Relaxed structures from a DFT study of SiH3(NMe2) adsorbed on hydroxylated β-Ga2O3(010), with 5.8 terminal OH and 5.8 bridging OH per nm²

They can include metastable forms and reference structures, such as a clean host or a free molecule. Learned potentials proposed many of the starting structures, and made any amorphous part.

A slab (C2Ga48H41NO88Si), relaxed in r2SCAN+rVV10 with the first 64 atoms held:
181
Lattice="11.595 0 0 -2.9132 11.8541 0 0 0 33" pbc="T T F"
H 0.086 2.013 5
H 5.877 2.017 5.003
H 3.481 5.823 5.08
H 9.279 5.826 5.08
H 0.776 6.104 5.14
H 6.575 6.106 5.142
H 3.143 9.469 5.338
H 8.938 9.467 5.337
O 2.661 6.245 5.365
O 8.458 6.245 5.366
O -0.102 5.953 5.536
O 5.697 5.956 5.538
O 2.764 10.25 5.752
O 8.56 10.249 5.751
O -0.211 1.915 5.909
O 5.583 1.913 5.912
H -0.789 7.461 6.334
H 5.008 7.463 6.335
H 4.661 0.448 6.402
H 10.461 0.448 6.402
H -1.98 11.414 6.382
H 3.818 11.414 6.382
H 4.384 3.201 6.571
H 10.173 3.206 6.567
Ga 0.117 4.928 7.009
Ga 5.914 4.929 7.009
Ga 2.827 6.977 6.999
Ga 8.624 6.977 7
O 1.466 0.061 7.066
O 7.263 0.061 7.067
O -1.32 7.886 7.054
O 4.476 7.888 7.054
O 1.3 11.826 7.138
O 7.098 11.827 7.137
O 1.547 3.789 7.156
O 7.344 3.789 7.156
O 4.306 3.982 7.152
O 10.102 3.982 7.155
O 1.374 8.075 7.207
O 7.172 8.075 7.207
Ga 1.709 9.922 7.244
Ga 7.506 9.922 7.244
Ga 1.116 1.959 7.26
Ga 6.912 1.959 7.261
Ga 2.921 4.041 8.534
Ga 8.717 4.042 8.535
Ga 4.236 1.048 8.644
Ga 10.034 1.049 8.644
O 2.686 2.036 8.598
O 8.483 2.036 8.598
O 0.06 5.902 8.586
O 5.857 5.903 8.587
O 2.857 5.961 8.554
O 8.654 5.961 8.554
Ga -0.029 7.827 8.558
Ga 5.768 7.827 8.558
O 0.17 9.835 8.603
O 5.967 9.835 8.604
Ga -1.381 10.825 8.586
Ga 4.416 10.825 8.587
O 2.834 9.941 8.747
O 8.632 9.941 8.747
O 0.025 1.931 8.768
O 5.823 1.93 8.769
O 4.15 3.978 10.046
O 9.947 3.979 10.048
O -1.294 7.879 10.04
O 4.505 7.882 10.039
O 1.541 3.847 10.133
O 7.338 3.847 10.134
Ga -0.035 4.838 10.069
Ga 5.761 4.838 10.069
Ga 2.898 7.004 10.071
Ga 8.694 7.002 10.073
O 1.329 8.014 10.139
O 7.128 8.015 10.139
O 4.276 0.047 10.187
O 10.073 0.05 10.189
Ga 1.329 1.869 10.22
Ga 7.128 1.869 10.222
Ga 1.549 9.991 10.212
Ga 7.347 9.994 10.212
O -1.402 11.813 10.157
O 4.395 11.814 10.158
Ga 2.984 4.042 11.563
Ga 8.781 4.042 11.562
O 0.048 5.9 11.572
O 5.845 5.904 11.569
O 2.814 5.961 11.588
O 8.611 5.96 11.592
Ga -0.128 7.817 11.565
Ga 5.671 7.821 11.564
O 0.091 9.797 11.648
O 5.888 9.803 11.649
Ga 4.353 1.064 11.73
Ga 10.15 1.065 11.734
O 0.173 1.922 11.744
O 5.97 1.921 11.745
O 2.776 2.057 11.656
O 8.573 2.061 11.661
O 2.708 9.936 11.745
O 8.504 9.941 11.746
Ga -1.477 10.812 11.712
Ga 4.318 10.813 11.714
O 4.288 4.005 12.996
O 10.084 4.01 13.006
O -1.415 7.847 13.021
O 4.383 7.853 13.018
Ga 0.083 4.885 13.089
Ga 5.872 4.896 13.09
Ga 2.802 6.96 13.13
Ga 8.595 6.961 13.134
O 4.268 0.024 13.246
O 1.64 3.908 13.17
O 7.429 3.911 13.174
O 1.243 7.942 13.165
O 7.04 7.946 13.159
Ga 1.444 9.954 13.231
Ga 7.239 9.958 13.23
O 10.063 0.033 13.257
Ga 1.418 1.895 13.255
Ga 7.2 1.897 13.266
O -1.436 11.825 13.264
O 4.359 11.827 13.267
Ga 3.213 3.993 14.528
Ga 8.992 3.997 14.514
Ga -0.296 7.847 14.529
Ga 5.496 7.845 14.531
O 0.023 1.974 14.638
O 2.791 2.151 14.624
O 8.577 2.163 14.634
O 0.099 5.944 14.614
O 5.901 5.954 14.613
O 0.042 9.695 14.588
O 5.843 9.691 14.589
O 5.822 1.963 14.662
O 2.866 5.898 14.665
O 8.649 5.897 14.674
O 2.742 9.887 14.743
O 8.538 9.883 14.739
Ga 4.218 1.015 14.81
Ga 10.009 1.031 14.819
Ga -1.408 10.797 14.806
Ga 4.395 10.795 14.807
H -0.006 2.74 15.238
H 5.704 2.772 15.205
H 5.437 5.444 15.328
H -0.386 5.467 15.328
H 3.397 6.407 15.347
H 9.181 6.396 15.358
H 2.208 10.311 15.458
H 8.003 10.294 15.457
O 4.567 4.045 15.839
O 10.287 4.059 15.889
O -1.337 7.519 16.033
O 4.436 7.529 16.027
O 10.242 0.008 16.291
H 1.493 3.971 16.283
O 1.511 11.825 16.274
H -1.725 8.303 16.432
H 4.014 8.315 16.387
O -1.274 11.54 16.442
O 4.566 11.527 16.442
H 0.784 0.037 16.724
H 6.67 0.125 16.711
H 4.194 4.032 16.747
H 0.635 11.654 16.661
H 6.452 11.698 16.683
H 9.966 4.02 16.794
H 2.605 1.95 17.522
Si 1.645 4.545 17.648
H 1.8 6.015 17.592
N 3.102 3.856 18.278
H 4.155 2.031 18.358
C 3.124 2.395 18.375
H 0.418 4.184 18.415
H 3.796 5.592 19.234
H 2.647 2.035 19.296
H 4.844 4.178 19.4
C 3.802 4.511 19.377
H 3.356 4.281 20.354

A slab (C2Ga48H41NO88Si), relaxed in r2SCAN+rVV10 with the first 64 atoms held:
181
Lattice="11.595 0 0 -2.9132 11.8541 0 0 0 33" pbc="T T F"
H 0.086 2.013 5
H 5.877 2.017 5.003
H 3.481 5.823 5.08
H 9.279 5.826 5.08
H 0.776 6.104 5.14
H 6.575 6.106 5.142
H 3.143 9.469 5.338
H 8.938 9.467 5.337
O 2.661 6.245 5.365
O 8.458 6.245 5.366
O -0.102 5.953 5.536
O 5.697 5.956 5.538
O 2.764 10.25 5.752
O 8.56 10.249 5.751
O -0.211 1.915 5.909
O 5.583 1.913 5.912
H -0.789 7.461 6.334
H 5.008 7.463 6.335
H 4.661 0.448 6.402
H 10.461 0.448 6.402
H -1.98 11.414 6.382
H 3.818 11.414 6.382
H 4.384 3.201 6.571
H 10.173 3.206 6.567
Ga 0.117 4.928 7.009
Ga 5.914 4.929 7.009
Ga 2.827 6.977 6.999
Ga 8.624 6.977 7
O 1.466 0.061 7.066
O 7.263 0.061 7.067
O -1.32 7.886 7.054
O 4.476 7.888 7.054
O 1.3 11.826 7.138
O 7.098 11.827 7.137
O 1.547 3.789 7.156
O 7.344 3.789 7.156
O 4.306 3.982 7.152
O 10.102 3.982 7.155
O 1.374 8.075 7.207
O 7.172 8.075 7.207
Ga 1.709 9.922 7.244
Ga 7.506 9.922 7.244
Ga 1.116 1.959 7.26
Ga 6.912 1.959 7.261
Ga 2.921 4.041 8.534
Ga 8.717 4.042 8.535
Ga 4.236 1.048 8.644
Ga 10.034 1.049 8.644
O 2.686 2.036 8.598
O 8.483 2.036 8.598
O 0.06 5.902 8.586
O 5.857 5.903 8.587
O 2.857 5.961 8.554
O 8.654 5.961 8.554
Ga -0.029 7.827 8.558
Ga 5.768 7.827 8.558
O 0.17 9.835 8.603
O 5.967 9.835 8.604
Ga -1.381 10.825 8.586
Ga 4.416 10.825 8.587
O 2.834 9.941 8.747
O 8.632 9.941 8.747
O 0.025 1.931 8.768
O 5.823 1.93 8.769
O 4.15 3.978 10.046
O 9.947 3.979 10.048
O -1.294 7.879 10.04
O 4.504 7.883 10.039
O 1.541 3.847 10.133
O 7.338 3.847 10.134
Ga -0.035 4.838 10.069
Ga 5.761 4.838 10.069
Ga 2.898 7.004 10.071
Ga 8.694 7.002 10.073
O 1.329 8.014 10.139
O 7.128 8.016 10.139
O 4.276 0.047 10.187
O 10.073 0.05 10.189
Ga 1.329 1.869 10.22
Ga 7.127 1.869 10.222
Ga 1.549 9.991 10.212
Ga 7.347 9.994 10.212
O -1.402 11.813 10.157
O 4.395 11.814 10.158
Ga 2.984 4.043 11.563
Ga 8.781 4.042 11.562
O 0.048 5.9 11.572
O 5.845 5.904 11.569
O 2.814 5.961 11.588
O 8.611 5.96 11.592
Ga -0.128 7.817 11.565
Ga 5.671 7.821 11.564
O 0.091 9.798 11.648
O 5.888 9.803 11.649
Ga 4.353 1.064 11.73
Ga 10.15 1.065 11.734
O 0.172 1.922 11.744
O 5.97 1.921 11.745
O 2.776 2.057 11.656
O 8.573 2.061 11.661
O 2.708 9.936 11.745
O 8.504 9.941 11.746
Ga -1.477 10.812 11.712
Ga 4.318 10.813 11.714
O 4.288 4.006 12.996
O 10.084 4.01 13.006
O -1.415 7.847 13.021
O 4.383 7.852 13.018
Ga 0.083 4.886 13.088
Ga 5.872 4.896 13.09
Ga 2.802 6.96 13.13
Ga 8.595 6.961 13.134
O 4.268 0.024 13.247
O 1.64 3.908 13.17
O 7.429 3.911 13.174
O 1.243 7.943 13.165
O 7.04 7.946 13.159
Ga 1.444 9.954 13.231
Ga 7.239 9.957 13.23
O 10.063 0.033 13.257
Ga 1.418 1.895 13.255
Ga 7.2 1.897 13.266
O -1.436 11.825 13.264
O 4.359 11.827 13.267
Ga 3.213 3.993 14.528
Ga 8.992 3.997 14.513
Ga -0.296 7.848 14.529
Ga 5.496 7.844 14.531
O 0.023 1.974 14.638
O 2.792 2.152 14.624
O 8.577 2.163 14.634
O 0.098 5.945 14.613
O 5.902 5.954 14.613
O 0.042 9.696 14.588
O 5.842 9.691 14.589
O 5.822 1.964 14.661
O 2.865 5.898 14.666
O 8.649 5.897 14.674
O 2.742 9.887 14.744
O 8.538 9.884 14.739
Ga 4.218 1.016 14.81
Ga 10.009 1.031 14.819
Ga -1.408 10.798 14.806
Ga 4.395 10.795 14.808
H -0.007 2.74 15.236
H 5.705 2.772 15.205
H 5.437 5.443 15.327
H -0.386 5.468 15.328
H 3.397 6.408 15.347
H 9.182 6.396 15.358
H 2.208 10.311 15.459
H 8.003 10.295 15.458
O 4.567 4.046 15.838
O 10.287 4.059 15.889
O -1.337 7.52 16.033
O 4.436 7.529 16.027
O 10.242 0.009 16.292
H 1.494 3.961 16.277
O 1.512 11.827 16.275
H -1.726 8.303 16.431
H 4.013 8.315 16.386
O -1.272 11.542 16.442
O 4.565 11.527 16.442
H 0.786 0.041 16.724
H 6.669 0.124 16.712
H 4.193 4.04 16.747
H 0.635 11.656 16.661
H 6.452 11.698 16.683
H 9.967 4.011 16.793
H 2.621 1.956 17.544
Si 1.636 4.542 17.641
H 1.771 6.014 17.58
N 3.102 3.875 18.277
H 4.173 2.062 18.374
C 3.138 2.416 18.39
H 0.414 4.166 18.408
H 3.78 5.628 19.214
H 2.667 2.062 19.317
H 4.836 4.223 19.403
C 3.792 4.549 19.371
H 3.343 4.329 20.349

A slab (C2Ga48H41NO88Si), relaxed in r2SCAN+rVV10 with the first 64 atoms held:
181
Lattice="11.595 0 0 -2.9132 11.8541 0 0 0 33" pbc="T T F"
H 0.086 2.013 5
H 5.877 2.017 5.003
H 3.481 5.823 5.08
H 9.279 5.826 5.08
H 0.776 6.104 5.14
H 6.575 6.106 5.142
H 3.143 9.469 5.338
H 8.938 9.467 5.337
O 2.661 6.245 5.365
O 8.458 6.245 5.366
O -0.102 5.953 5.536
O 5.697 5.956 5.538
O 2.764 10.25 5.752
O 8.56 10.249 5.751
O -0.211 1.915 5.909
O 5.583 1.913 5.912
H -0.789 7.461 6.334
H 5.008 7.463 6.335
H 4.661 0.448 6.402
H 10.461 0.448 6.402
H -1.98 11.414 6.382
H 3.818 11.414 6.382
H 4.384 3.201 6.571
H 10.173 3.206 6.567
Ga 0.117 4.928 7.009
Ga 5.914 4.929 7.009
Ga 2.827 6.977 6.999
Ga 8.624 6.977 7
O 1.466 0.061 7.066
O 7.263 0.061 7.067
O -1.32 7.886 7.054
O 4.476 7.888 7.054
O 1.3 11.826 7.138
O 7.098 11.827 7.137
O 1.547 3.789 7.156
O 7.344 3.789 7.156
O 4.306 3.982 7.152
O 10.102 3.982 7.155
O 1.374 8.075 7.207
O 7.172 8.075 7.207
Ga 1.709 9.922 7.244
Ga 7.506 9.922 7.244
Ga 1.116 1.959 7.26
Ga 6.912 1.959 7.261
Ga 2.921 4.041 8.534
Ga 8.717 4.042 8.535
Ga 4.236 1.048 8.644
Ga 10.034 1.049 8.644
O 2.686 2.036 8.598
O 8.483 2.036 8.598
O 0.06 5.902 8.586
O 5.857 5.903 8.587
O 2.857 5.961 8.554
O 8.654 5.961 8.554
Ga -0.029 7.827 8.558
Ga 5.768 7.827 8.558
O 0.17 9.835 8.603
O 5.967 9.835 8.604
Ga -1.381 10.825 8.586
Ga 4.416 10.825 8.587
O 2.834 9.941 8.747
O 8.632 9.941 8.747
O 0.025 1.931 8.768
O 5.823 1.93 8.769
O 4.15 3.98 10.047
O 9.949 3.978 10.047
O -1.292 7.882 10.039
O 4.506 7.88 10.044
O 1.542 3.848 10.133
O 7.339 3.848 10.13
Ga -0.035 4.838 10.068
Ga 5.763 4.839 10.069
Ga 2.899 7.002 10.074
Ga 8.694 7.005 10.071
O 1.332 8.015 10.14
O 7.127 8.015 10.141
O 4.276 0.047 10.189
O 10.072 0.048 10.187
Ga 1.33 1.869 10.219
Ga 7.126 1.869 10.219
Ga 1.552 9.992 10.214
Ga 7.346 9.991 10.213
O -1.401 11.814 10.156
O 4.394 11.814 10.158
Ga 2.983 4.044 11.56
Ga 8.781 4.043 11.559
O 0.051 5.905 11.568
O 5.849 5.902 11.57
O 2.817 5.963 11.595
O 8.615 5.959 11.588
Ga -0.124 7.82 11.562
Ga 5.667 7.82 11.577
O 5.888 9.801 11.646
Ga 4.352 1.065 11.732
Ga 10.149 1.066 11.729
O 0.17 1.924 11.74
O 5.966 1.927 11.739
O 2.775 2.06 11.657
O 8.573 2.062 11.657
O 0.092 9.8 11.651
O 8.503 9.944 11.749
Ga -1.478 10.812 11.711
Ga 4.321 10.814 11.714
O 2.709 9.939 11.751
O 4.288 4.002 12.999
O 10.092 4.008 12.999
O -1.415 7.846 13.013
O 4.405 7.835 13.045
Ga 0.082 4.899 13.088
Ga 5.873 4.893 13.088
Ga 2.814 6.962 13.142
Ga 8.597 6.955 13.133
O 1.631 3.907 13.167
O 7.433 3.912 13.163
O 1.251 7.946 13.169
O 7.049 7.946 13.165
Ga 1.444 9.956 13.236
Ga 7.236 9.961 13.232
O 4.264 0.032 13.255
O 10.06 0.036 13.251
Ga 1.406 1.898 13.255
Ga 7.204 1.903 13.253
O -1.436 11.831 13.258
O 4.353 11.837 13.259
Ga 3.203 3.995 14.512
Ga 9.005 3.995 14.508
Ga -0.305 7.852 14.524
O 5.814 1.978 14.638
O 2.776 2.167 14.633
O 8.575 2.17 14.634
O 5.88 5.928 14.623
O 0.101 5.956 14.616
Ga 5.544 7.845 14.574
O 0.037 9.695 14.59
O 5.825 9.713 14.563
O 0.02 1.962 14.651
O 2.843 5.878 14.672
O 8.649 5.881 14.669
Ga 4.207 1.032 14.816
Ga 10 1.026 14.815
O 2.731 9.9 14.762
O 8.535 9.913 14.753
Ga -1.404 10.809 14.804
Ga 4.386 10.811 14.804
H 5.763 2.749 15.23
H -0.051 2.752 15.219
H 5.419 5.428 15.34
H -0.359 5.468 15.339
H 3.386 6.397 15.345
H 9.19 6.394 15.345
H 2.198 10.35 15.465
H 7.997 10.342 15.462
O 4.516 4.039 15.881
O 10.328 4.046 15.868
O -1.39 7.519 15.999
O 4.339 7.551 15.989
H 7.039 7.841 16.079
H 3.802 8.323 16.196
O 4.447 0.003 16.282
O 10.203 -0.001 16.29
H -1.893 8.271 16.33
O -1.215 11.583 16.418
O 4.551 11.563 16.43
H 6.637 0.115 16.718
H 0.898 0.197 16.682
H 0.658 11.702 16.679
H 6.401 11.706 16.665
H 4.204 4.032 16.789
H 10.024 3.996 16.777
Si 6.769 7.969 17.57
H 5.873 9.132 17.733
H 6.228 6.658 17.993
H -1.872 9.707 18.204
H 8.079 10.344 18.239
H -1.598 7.153 18.519
N 8.191 8.257 18.469
C 8.737 9.588 18.671
H 8.529 6.234 18.894
C 9.021 7.201 19.015
H 8.85 9.799 19.742
H 9.186 7.363 20.088

A slab (C2Ga48H41NO88Si), relaxed in r2SCAN+rVV10 with the first 64 atoms held:
181
Lattice="11.595 0 0 -2.9132 11.8541 0 0 0 33" pbc="T T F"
H 0.086 2.013 5
H 5.877 2.017 5.003
H 3.481 5.823 5.08
H 9.279 5.826 5.08
H 0.776 6.104 5.14
H 6.575 6.106 5.142
H 3.143 9.469 5.338
H 8.938 9.467 5.337
O 2.661 6.245 5.365
O 8.458 6.245 5.366
O -0.102 5.953 5.536
O 5.697 5.956 5.538
O 2.764 10.25 5.752
O 8.56 10.249 5.751
O -0.211 1.915 5.909
O 5.583 1.913 5.912
H -0.789 7.461 6.334
H 5.008 7.463 6.335
H 4.661 0.448 6.402
H 10.461 0.448 6.402
H -1.98 11.414 6.382
H 3.818 11.414 6.382
H 4.384 3.201 6.571
H 10.173 3.206 6.567
Ga 0.117 4.928 7.009
Ga 5.914 4.929 7.009
Ga 2.827 6.977 6.999
Ga 8.624 6.977 7
O 1.466 0.061 7.066
O 7.263 0.061 7.067
O -1.32 7.886 7.054
O 4.476 7.888 7.054
O 1.3 11.826 7.138
O 7.098 11.827 7.137
O 1.547 3.789 7.156
O 7.344 3.789 7.156
O 4.306 3.982 7.152
O 10.102 3.982 7.155
O 1.374 8.075 7.207
O 7.172 8.075 7.207
Ga 1.709 9.922 7.244
Ga 7.506 9.922 7.244
Ga 1.116 1.959 7.26
Ga 6.912 1.959 7.261
Ga 2.921 4.041 8.534
Ga 8.717 4.042 8.535
Ga 4.236 1.048 8.644
Ga 10.034 1.049 8.644
O 2.686 2.036 8.598
O 8.483 2.036 8.598
O 0.06 5.902 8.586
O 5.857 5.903 8.587
O 2.857 5.961 8.554
O 8.654 5.961 8.554
Ga -0.029 7.827 8.558
Ga 5.768 7.827 8.558
O 0.17 9.835 8.603
O 5.967 9.835 8.604
Ga -1.381 10.825 8.586
Ga 4.416 10.825 8.587
O 2.834 9.941 8.747
O 8.632 9.941 8.747
O 0.025 1.931 8.768
O 5.823 1.93 8.769
O 4.151 3.98 10.046
O 9.949 3.981 10.045
O 4.508 7.883 10.04
O 7.34 3.849 10.127
O 1.541 3.853 10.13
Ga -0.036 4.846 10.073
Ga 5.763 4.839 10.068
Ga 2.895 7.012 10.066
Ga 8.705 7.005 10.072
O -1.284 7.882 10.061
O 1.328 8.016 10.15
O 7.133 8.014 10.141
O 4.268 0.042 10.184
O 10.078 0.044 10.186
Ga 1.328 1.871 10.216
Ga 7.128 1.864 10.213
Ga 1.547 9.984 10.215
Ga 7.352 9.99 10.215
O -1.404 11.813 10.158
O 4.398 11.808 10.158
O 8.57 2.052 11.644
Ga 8.776 4.043 11.553
Ga 2.977 4.053 11.554
O 0.054 5.907 11.576
O 5.858 5.904 11.569
O 2.824 5.97 11.585
O 8.629 5.966 11.592
Ga -0.138 7.822 11.626
Ga 5.682 7.817 11.559
O 5.895 9.796 11.649
Ga 4.343 1.065 11.722
Ga 10.149 1.066 11.725
O 0.166 1.932 11.734
O 5.96 1.917 11.724
O 2.769 2.068 11.653
O 0.091 9.8 11.659
Ga -1.476 10.814 11.715
Ga 4.317 10.8 11.709
O 2.702 9.935 11.751
O 8.512 9.931 11.755
O 4.284 4.009 12.991
O 10.083 3.984 12.991
O 4.407 7.851 13.017
O 7.422 3.885 13.135
Ga 0.058 4.907 13.096
Ga 5.879 4.885 13.082
Ga 2.812 6.982 13.118
Ga 8.651 6.965 13.135
O -1.349 7.824 13.119
O 4.254 0.042 13.247
O 10.067 0.034 13.247
Ga 1.4 1.912 13.244
Ga 7.197 1.887 13.23
O 1.622 3.928 13.168
O 1.258 7.946 13.216
O 7.081 7.949 13.191
Ga 1.423 9.958 13.236
Ga 7.242 9.961 13.234
O -1.448 11.846 13.253
O 4.363 11.825 13.251
Ga 3.196 4.002 14.498
Ga 8.988 3.954 14.493
Ga 5.526 7.849 14.525
O 0.01 1.971 14.635
O 5.813 1.991 14.612
O 8.557 2.139 14.624
O 2.764 2.177 14.623
O 8.565 5.808 14.621
O 2.845 5.898 14.649
O 5.87 5.939 14.603
O 0.023 9.727 14.583
O 5.841 9.703 14.577
O -0.016 5.902 14.653
O 2.729 9.932 14.733
Ga 9.999 1.027 14.81
Ga 4.206 1.054 14.796
Ga -0.199 7.845 14.752
O 8.518 9.963 14.797
Ga -1.396 10.847 14.809
Ga 4.394 10.805 14.799
H 5.775 2.757 15.21
H -0.007 2.713 15.262
H -0.489 5.335 15.322
H 5.419 5.462 15.338
H 8.982 6.343 15.337
H 3.378 6.382 15.332
H 2.203 10.372 15.441
H 7.979 10.458 15.478
H 9.127 8.526 15.646
O -1.862 7.778 15.831
O 10.277 4.011 15.886
O 4.494 4.056 15.873
O 4.487 7.55 16.031
O 4.454 0.083 16.296
O 7.314 11.841 16.272
O 4.561 11.515 16.443
O -1.207 11.613 16.428
H 4.226 8.345 16.504
H 6.665 0.106 16.724
H 6.439 11.678 16.671
H 0.665 11.822 16.705
H 0.875 0.124 16.753
H 4.186 3.966 16.778
H 9.947 4.154 16.778
H 0.995 5.658 16.842
N 0.42 7.705 16.833
H 2.328 6.818 16.997
H 1.998 9.104 16.991
H 0.369 9.802 17.123
C 1.299 6.605 17.283
C 0.993 8.953 17.388
H 9.731 6.177 17.597
Si -1.253 7.541 17.668
H -2.117 8.712 17.989
H 1.254 6.523 18.374
H 1.059 8.881 18.479
H -0.603 7.392 19.034
